Relaxed structures: P-62m Pt2Ge(10-10) on P63/mmc Ru(0001)

4 cells of Pt2Ge(10-10) on 15 of Ru(0001), with [1-21-6] along [7-5-20]; the film is strained by +0.5% and −1.2% in the plane and +0.6% along its normal. The learned potential PET-MAD placed the film on the substrate, for up to three pairs of terminations. DFT then relaxed up to 6 Å on each side of the interface, with the rest of the substrate held and the rest of the film rigid, and the same atoms of each slab alone.

The interface (24 Ge, 48 Pt and 90 Ru atoms), relaxed in r2SCAN+rVV10:
162
Lattice="-2.6992 9.3502 0 -9.4471 -2.3375 0 0 0 35.84" pbc="T T F"
Ru -9.446 -0.78 6.58
Ru -6.747 -0.78 6.58
Ru -4.048 -0.78 6.58
Ru -8.097 1.557 6.58
Ru -5.397 1.557 6.58
Ru -2.698 1.557 6.58
Ru -9.446 3.895 6.58
Ru -6.747 3.895 6.58
Ru -4.048 3.895 6.58
Ru -1.349 3.895 6.58
Ru -10.796 6.232 6.58
Ru -8.097 6.232 6.58
Ru -5.397 6.232 6.58
Ru -2.698 6.232 6.58
Ru -4.048 8.57 6.58
Ru -8.097 -1.558 8.632
Ru -9.447 0.78 8.632
Ru -6.748 0.78 8.632
Ru -4.049 0.779 8.632
Ru -1.349 0.78 8.632
Ru -10.796 3.117 8.632
Ru -8.097 3.117 8.632
Ru -5.398 3.117 8.632
Ru -2.699 3.117 8.632
Ru -9.447 5.455 8.632
Ru -6.748 5.455 8.632
Ru -4.049 5.455 8.632
Ru -8.097 7.792 8.632
Ru -5.398 7.792 8.632
Ru -2.699 7.792 8.632
Ru -9.448 -0.78 10.784
Ru -6.749 -0.78 10.784
Ru -4.049 -0.78 10.784
Ru -8.098 1.557 10.784
Ru -5.399 1.557 10.784
Ru -2.7 1.557 10.784
Ru -9.448 3.895 10.784
Ru -6.749 3.895 10.784
Ru -4.049 3.895 10.784
Ru -1.35 3.895 10.784
Ru -10.797 6.232 10.784
Ru -8.098 6.232 10.784
Ru -5.399 6.232 10.784
Ru -2.7 6.232 10.784
Ru -4.049 8.57 10.784
Ru -8.09 -1.57 12.915
Ru -9.446 0.773 12.927
Ru -6.746 0.776 12.926
Ru -4.047 0.774 12.939
Ru -1.347 0.771 12.921
Ru -10.795 3.112 12.924
Ru -8.092 3.113 12.924
Ru -5.395 3.115 12.942
Ru -2.702 3.113 12.925
Ru -9.439 5.448 12.934
Ru -4.051 5.454 12.938
Ru -8.088 7.785 12.935
Ru -5.392 7.789 12.931
Ru -2.697 7.778 12.926
Ru -6.74 5.45 12.951
Ru -9.44 -0.779 15.018
Ru -2.702 1.548 15.043
Ru -8.113 1.551 15.026
Ru -1.349 3.889 15.041
Ru -10.803 6.221 15.046
Ru -2.694 6.221 15.05
Ru -4.046 8.569 15.046
Ru -6.737 -0.777 15.051
Ru -4.056 -0.78 15.062
Ru -5.409 1.544 15.057
Ru -9.458 3.882 15.058
Ru -6.77 3.901 15.083
Ru -4.069 3.905 15.07
Ru -8.105 6.242 15.059
Ru -5.412 6.23 15.096
Ru -8.094 -1.569 17.052
Ru -9.475 0.728 17.141
Ru -6.739 0.763 17.093
Ru -4.086 0.76 17.135
Ru -1.348 0.772 17.101
Ru -10.822 3.094 17.137
Ru -8.142 3.121 17.118
Ru -5.403 3.142 17.099
Ru -2.737 3.079 17.081
Ru -9.459 5.444 17.088
Ru -2.703 7.745 17.107
Ru -5.395 7.817 17.096
Ru -8.112 7.854 17.148
Ru -6.74 5.431 17.205
Ru -4.073 5.453 17.158
Pt -8.153 1.462 19.28
Ge -3.92 2.471 19.277
Pt -1.457 3.677 19.335
Ge -10.808 6.022 19.316
Pt -8.328 6.389 19.343
Pt -9.218 -1.051 19.366
Ge -1.957 0.074 19.36
Pt -5.314 4.534 19.399
Pt -2.669 6.258 19.431
Pt -5.554 0.527 19.476
Ge -7.731 3.931 19.472
Pt -5.693 7.253 19.64
Pt -3.359 0.892 21.189
Pt -9.525 4.519 21.212
Ge -7.535 8.101 21.212
Pt -6.401 2.693 21.308
Pt -9.996 7.443 21.341
Pt -3.229 8.53 21.26
Pt -3.616 3.785 21.444
Ge -4.301 6.219 21.424
Ge -7.744 0.521 21.465
Ge -10.704 2.384 21.484
Pt -6.813 5.564 21.58
Pt -0.872 2.135 21.669
Pt -5.504 8.048 22.941
Pt -5.631 0.534 22.976
Pt -8.714 2.302 22.989
Pt -2.291 6.501 23.019
Ge -4.694 2.736 23.37
Ge -7.735 4.441 23.438
Ge -10.687 6.292 23.364
Ge -1.655 0.776 23.452
Pt -8.101 7.103 23.62
Pt -8.324 -0.469 23.713
Pt -4.926 5.35 23.706
Pt -1.933 3.666 23.755
Pt -3.654 0.684 25.019
Pt -6.691 2.438 25.019
Pt -9.727 4.191 25.019
Pt -3.317 8.281 25.019
Ge -6.217 -0.374 25.217
Ge -9.254 1.38 25.217
Ge -2.843 5.47 25.217
Ge -5.88 7.223 25.217
Pt -1.044 1.717 25.635
Pt -4.081 3.47 25.635
Pt -7.118 5.223 25.635
Pt -10.154 6.976 25.635
Pt -5.58 0.876 27.114
Pt -8.617 2.629 27.114
Pt -2.207 6.72 27.114
Pt -5.243 8.473 27.114
Ge -3.09 1.678 27.281
Ge -6.127 3.431 27.281
Ge -9.163 5.185 27.281
Ge -2.753 9.275 27.281
Pt -8.243 -0.227 27.553
Pt -1.832 3.863 27.553
Pt -4.869 5.617 27.553
Pt -7.905 7.37 27.553
Pt -1.266 1.337 28.913
Pt -4.303 3.09 28.913
Pt -7.339 4.843 28.913
Pt -10.376 6.597 28.913
Ge -6.385 -0.521 29.268
Pt -3.947 0.194 29.257
Ge -9.421 1.232 29.268
Pt -6.984 1.947 29.257
Pt -10.02 3.7 29.257
Ge -3.011 5.323 29.268
Ge -6.047 7.076 29.268
Pt -3.61 7.791 29.257

The strained slab of P-62m Pt2Ge(10-10) alone (24 Ge and 48 Pt atoms), relaxed in r2SCAN+rVV10:
72
Lattice="-2.6992 9.3502 0 -9.4471 -2.3375 0 0 0 23.04" pbc="T T F"
Pt -8.717 -1.019 6.648
Ge -1.682 0.645 6.575
Ge -4.719 2.399 6.575
Pt -2.306 3.072 6.648
Ge -7.755 4.152 6.575
Pt -5.343 4.825 6.648
Ge -10.792 5.905 6.575
Pt -8.379 6.578 6.648
Pt -5.983 0.205 6.957
Pt -9.02 1.958 6.957
Pt -2.609 6.048 6.957
Pt -5.646 7.802 6.957
Pt -3.524 0.958 8.336
Pt -6.561 2.711 8.336
Pt -9.597 4.464 8.336
Pt -3.187 8.555 8.336
Ge -7.86 0.462 8.55
Ge -1.449 4.553 8.55
Ge -4.486 6.306 8.55
Ge -7.522 8.059 8.55
Pt -0.879 2.03 8.815
Pt -3.916 3.784 8.815
Pt -6.953 5.537 8.815
Pt -9.989 7.29 8.815
Pt -5.822 0.493 10.135
Pt -8.859 2.246 10.135
Pt -2.449 6.337 10.135
Pt -5.485 8.09 10.135
Ge -1.627 0.776 10.659
Ge -4.664 2.529 10.659
Ge -7.7 4.282 10.659
Ge -10.737 6.035 10.659
Pt -8.401 -0.481 10.922
Pt -1.99 3.609 10.922
Pt -5.027 5.362 10.922
Pt -8.063 7.116 10.922
Pt -3.705 0.679 12.215
Pt -6.741 2.432 12.215
Pt -9.778 4.185 12.215
Pt -3.367 8.276 12.215
Ge -6.268 -0.379 12.414
Ge -9.304 1.374 12.414
Ge -2.894 5.465 12.414
Ge -5.93 7.218 12.414
Pt -1.095 1.711 12.831
Pt -4.131 3.464 12.831
Pt -7.168 5.217 12.831
Pt -10.204 6.97 12.831
Pt -5.631 0.87 14.31
Pt -8.667 2.623 14.31
Pt -2.257 6.714 14.31
Pt -5.293 8.467 14.31
Ge -3.141 1.672 14.477
Ge -6.177 3.426 14.477
Ge -9.214 5.179 14.477
Ge -2.803 9.269 14.477
Pt -8.293 -0.233 14.75
Pt -1.882 3.858 14.75
Pt -4.919 5.611 14.75
Pt -7.956 7.364 14.75
Pt -1.316 1.331 16.109
Pt -4.353 3.084 16.109
Pt -7.389 4.838 16.109
Pt -10.426 6.591 16.109
Ge -6.435 -0.527 16.465
Pt -3.997 0.188 16.453
Ge -9.471 1.226 16.465
Pt -7.034 1.941 16.453
Pt -10.071 3.695 16.453
Ge -3.061 5.317 16.465
Ge -6.097 7.07 16.465
Pt -3.66 7.785 16.453
